Relaxed structures from a DFT study of these cases:
- Zn in place of one Ru atom 1.3 Å below the Al-terminated RuAl(100) surface
- Zn in place of one Ru atom 4.3 Å below the Al-terminated RuAl(100) surface

They can include metastable forms, forms that only their symmetry keeps from distorting, and reference structures, such as a clean host or a free molecule. Many lattices were held, and may come from another functional. Learned potentials proposed many of the starting structures, and made any amorphous part.

A slab (40 Al, 31 Ru and 1 Zn atoms), relaxed in rev-vdW-DF2 with the first 24 atoms held:
72
Lattice="8.4615 0 0 0 8.4615 0 0 0 25.5" pbc="T T F"
Al 0 0 5.5
Al 4.231 0 5.5
Al 2.115 2.115 5.5
Al 6.346 2.115 5.5
Al 0 4.231 5.5
Al 4.231 4.231 5.5
Al 2.115 6.346 5.5
Al 6.346 6.346 5.5
Ru 2.115 0 6.996
Ru 6.346 0 6.996
Ru 0 2.115 6.996
Ru 4.231 2.115 6.996
Ru 2.115 4.231 6.996
Ru 6.346 4.231 6.996
Ru 0 6.346 6.996
Ru 4.231 6.346 6.996
Al 0 0 8.492
Al 4.231 0 8.492
Al 2.115 2.115 8.492
Al 6.346 2.115 8.492
Al 0 4.231 8.492
Al 4.231 4.231 8.492
Al 2.115 6.346 8.492
Al 6.346 6.346 8.492
Ru 2.115 0 9.979
Ru 6.346 0 9.987
Ru 0 2.116 9.988
Ru 4.231 2.116 9.988
Ru 2.115 4.231 9.987
Ru 6.346 4.231 9.981
Ru 0 6.346 9.988
Ru 4.231 6.346 9.988
Al 0.014 0.001 11.471
Al 4.216 0.001 11.471
Al 2.115 2.102 11.471
Al 6.346 2.133 11.477
Al 4.248 4.231 11.478
Al 8.444 4.231 11.477
Al 6.346 6.329 11.478
Al 2.115 6.361 11.471
Ru 6.346 0.001 12.919
Ru 2.115 4.232 12.919
Ru 2.115 0.001 13.028
Ru 0.002 2.113 12.989
Ru 4.227 2.113 12.989
Ru 6.346 4.231 13.002
Ru 0.003 6.35 12.989
Ru 4.227 6.35 12.989
Al 4.331 0.001 14.389
Al 8.36 0.001 14.389
Al 6.345 2.1 14.441
Al 2.115 2.217 14.389
Al 0.016 4.232 14.441
Al 4.214 4.232 14.441
Al 2.115 6.247 14.389
Al 6.346 6.363 14.441
Zn 2.114 0.001 15.777
Ru 6.345 0.002 16.027
Ru 2.114 4.233 16.027
Ru 6.345 4.233 16.019
Ru 0.065 2.051 16.061
Ru 4.164 2.051 16.061
Ru 0.065 6.414 16.061
Ru 4.164 6.414 16.061
Al 6.345 2.118 17.256
Al 4.229 4.233 17.256
Al 8.46 4.233 17.256
Al 6.345 6.349 17.255
Al 4.272 0.002 17.387
Al 8.418 0.002 17.387
Al 2.114 2.16 17.387
Al 2.114 6.305 17.387

A slab (40 Al, 31 Ru and 1 Zn atoms), relaxed in rev-vdW-DF2 with the first 24 atoms held:
72
Lattice="8.4615 0 0 0 8.4615 0 0 0 25.5" pbc="T T F"
Al 0 0 5.5
Al 4.231 0 5.5
Al 2.115 2.115 5.5
Al 6.346 2.115 5.5
Al 0 4.231 5.5
Al 4.231 4.231 5.5
Al 2.115 6.346 5.5
Al 6.346 6.346 5.5
Ru 2.115 0 6.996
Ru 6.346 0 6.996
Ru 0 2.115 6.996
Ru 4.231 2.115 6.996
Ru 2.115 4.231 6.996
Ru 6.346 4.231 6.996
Ru 0 6.346 6.996
Ru 4.231 6.346 6.996
Al 0 0 8.492
Al 4.231 0 8.492
Al 2.115 2.115 8.492
Al 6.346 2.115 8.492
Al 0 4.231 8.492
Al 4.231 4.231 8.492
Al 2.115 6.346 8.492
Al 6.346 6.346 8.492
Ru 2.116 0.001 9.993
Ru 6.345 0.001 9.993
Ru 0 2.116 9.957
Ru 4.231 2.116 9.993
Ru 2.116 4.23 9.993
Ru 6.345 4.23 9.993
Ru 4.231 6.346 9.957
Ru 0 6.346 10.056
Al 0 0.083 11.433
Al 0 4.149 11.433
Al 2.198 6.346 11.433
Al 6.264 6.346 11.433
Al 4.231 0.006 11.496
Al 2.121 2.116 11.496
Al 6.34 2.116 11.496
Al 4.231 4.225 11.497
Ru 0 2.116 12.98
Ru 4.231 2.115 12.992
Ru 2.068 4.278 12.99
Ru 6.393 4.279 12.99
Zn 0 6.346 12.976
Ru 4.23 6.346 12.98
Ru 2.067 8.414 12.99
Ru 6.393 8.414 12.99
Al 4.23 0.002 14.463
Al -0.001 0.096 14.514
Al 2.117 2.116 14.463
Al 6.344 2.116 14.463
Al 0 4.136 14.514
Al 4.23 4.229 14.463
Al 2.21 6.347 14.514
Al 6.25 6.347 14.514
Ru 0 6.346 15.895
Ru 4.23 2.116 16.034
Ru 2.11 4.236 16.043
Ru 6.351 4.236 16.043
Ru 2.11 8.457 16.043
Ru 6.351 8.457 16.043
Ru -0.001 2.116 16.08
Ru 4.23 6.347 16.079
Al 4.23 0.007 17.299
Al 2.121 2.116 17.299
Al 6.339 2.116 17.299
Al 4.231 4.225 17.299
Al 0 4.264 17.291
Al 2.082 6.347 17.291
Al 6.378 6.346 17.291
Al -0.001 8.429 17.291
